Relaxed point defects in SeTe2Mg3 (Cmc21)

Each is one defect in a periodic cell, named by the atoms that it adds and removes. Nearby atoms may have rearranged, and its site needn't be the most stable one. Unless it was free, the lattice is the bulk crystal's, which may come from another functional.

Mg in place of one Te atom (Mg25Se8Te15, charge -5, atomic moments summing to 0.2 μB), loosely relaxed in r2SCAN+rVV10:
48
Lattice="0 -7.6758 7.2034 0 -7.6758 -7.2034 13.343 0 0" pbc="T T T"
Mg 0.99 -8.015 -5.683
Mg 2.369 -6.115 -3.807
Te 8.813 -9.069 -3.556
Se 13.045 -9.068 -3.586
Se 6.923 -5.011 -3.567
Te 4.688 -8.891 -3.509
Te 11.186 -5.191 -3.532
Mg 2.088 -9.965 -3.092
Mg 11.115 -10.348 -2.689
Mg 8.87 -6.401 -2.72
Mg 4.761 -6.037 -2.573
Mg 6.636 -10.475 -2.496
Mg 0.003 -6.724 -2.476
Mg 2.122 -5.229 -0.965
Te 2.167 -9.962 -0.266
Se 13.285 -13.93 -0.16
Te 4.37 -13.914 -0.042
Te 2.118 -2.467 -0.033
Te 8.813 -14.062 0.122
Se 6.667 -10.286 0.101
Te 11.087 -10.209 0.106
Se 13.219 -6.427 0.127
Te 8.816 -6.334 0.073
Se 6.57 -2.51 0.059
Te 11.207 -2.434 0.072
Te 4.56 -6.323 0.222
Mg 11.222 -5.068 0.832
Mg 8.782 -1.438 0.821
Mg 11.251 -12.89 0.892
Mg 4.519 -8.995 0.858
Mg 8.731 -8.989 0.925
Mg 4.354 -1.229 0.907
Mg 1.881 -12.48 1.019
Mg 6.547 -12.689 1.08
Mg 0.016 -8.773 1.064
Mg 6.657 -4.859 1.156
Te 2.19 -5.022 3.451
Te 4.34 -9.083 3.618
Se 0.044 -8.934 3.613
Te 11.057 -5.276 3.625
Te 8.86 -9.059 3.706
Se 6.667 -5.173 3.731
Mg 1.961 -10.977 3.893
Mg 4.396 -6.36 4.375
Mg 11.355 -10.198 4.527
Mg 0.138 -6.497 4.502
Mg 8.734 -6.429 4.548
Mg 6.545 -10.351 4.67

One interstitial Mg atom (Mg49Se16Te32, charge +2), relaxed in r2SCAN+rVV10:
97
Lattice="0 -15.3516 0 -13.343 -7.6758 0 0 -7.6758 -14.4069" pbc="T T T"
Se -13.324 -29.45 -14.395
Se -6.672 -25.622 -14.394
Te -8.851 -21.71 -14.362
Te -4.493 -21.709 -14.362
Te -11.161 -17.869 -14.386
Te -2.183 -17.869 -14.385
Se -0.02 -14.099 -14.395
Te -8.845 -14.048 -14.382
Te -4.499 -14.048 -14.383
Mg -11.224 -28.208 -13.575
Mg -8.77 -24.377 -13.575
Mg -4.574 -24.377 -13.575
Mg -11.269 -20.529 -13.589
Mg -2.075 -20.529 -13.589
Mg -8.766 -16.706 -13.578
Mg -4.578 -16.706 -13.578
Mg -2.12 -12.856 -13.575
Mg -13.324 -24.148 -13.408
Mg -6.672 -12.645 -13.367
Mg -0.02 -8.797 -13.408
Mg -6.672 -20.303 -13.342
Te -8.874 -24.298 -10.807
Se -13.319 -24.239 -10.832
Te -11.171 -20.499 -10.816
Te -2.172 -20.499 -10.816
Se -6.672 -20.387 -10.769
Te -8.863 -16.65 -10.767
Te -4.482 -16.649 -10.766
Te -11.132 -12.814 -10.772
Te -2.211 -12.814 -10.772
Se -6.672 -12.708 -10.773
Te -4.47 -8.946 -10.807
Se -0.026 -8.888 -10.832
Mg -11.286 -17.838 -10.074
Mg -2.059 -17.838 -10.075
Mg -11.246 -25.498 -9.993
Mg -8.778 -21.644 -9.996
Mg -4.566 -21.643 -9.996
Mg -8.745 -13.991 -10.002
Mg -4.598 -13.99 -10.002
Mg -2.099 -10.147 -9.993
Mg -6.673 -18.026 -9.767
Mg -13.335 -14.211 -9.795
Mg -0.008 -14.211 -9.795
Mg -6.672 -10.31 -9.844
Te -11.34 -17.945 -7.272
Te -2.005 -17.945 -7.272
Se -6.672 -10.075 -7.266
Te -11.104 -25.569 -7.202
Te -8.861 -21.634 -7.207
Te -4.483 -21.632 -7.206
Se -13.3 -14.138 -7.206
Se -0.043 -14.138 -7.206
Te -2.241 -10.218 -7.202
Se -6.673 -17.846 -7.126
Te -8.752 -14.075 -7.116
Te -4.59 -14.075 -7.116
Mg -8.993 -16.843 -6.572
Mg -4.352 -16.844 -6.573
Mg -11.29 -20.58 -6.384
Mg -11.24 -12.86 -6.365
Mg -2.103 -12.86 -6.364
Mg -8.797 -8.923 -6.375
Mg -4.547 -8.922 -6.376
Mg -2.053 -5.228 -6.385
Mg -6.671 -12.34 -6.277
Mg -13.264 -24.153 -6.165
Mg -6.673 -20.288 -6.154
Mg -0.081 -8.802 -6.165
Mg -6.673 -15.218 -5.138
Te -8.787 -16.601 -3.697
Te -4.558 -16.601 -3.698
Se -6.672 -12.861 -3.686
Te -11.119 -20.48 -3.609
Se -6.672 -20.421 -3.584
Se -13.341 -16.545 -3.594
Se -0.004 -16.545 -3.594
Te -11.207 -12.787 -3.593
Te -2.137 -12.788 -3.592
Te -8.848 -9.009 -3.593
Te -4.496 -9.008 -3.594
Te -2.225 -5.128 -3.61
Mg -8.755 -21.698 -2.757
Mg -11.282 -17.841 -2.799
Mg -2.064 -17.841 -2.799
Mg -11.26 -10.128 -2.754
Mg -2.084 -10.128 -2.754
Mg -4.589 -6.345 -2.757
Mg -8.882 -13.936 -2.689
Mg -4.462 -13.936 -2.689
Mg -13.302 -21.862 -2.554
Mg -6.672 -10.388 -2.575
Mg -0.043 -6.51 -2.554
Mg -6.673 -18.104 -2.53
Te -11.133 -17.872 -0.037
Se -6.672 -10.293 -0.001
Te -2.211 -2.52 -0.037
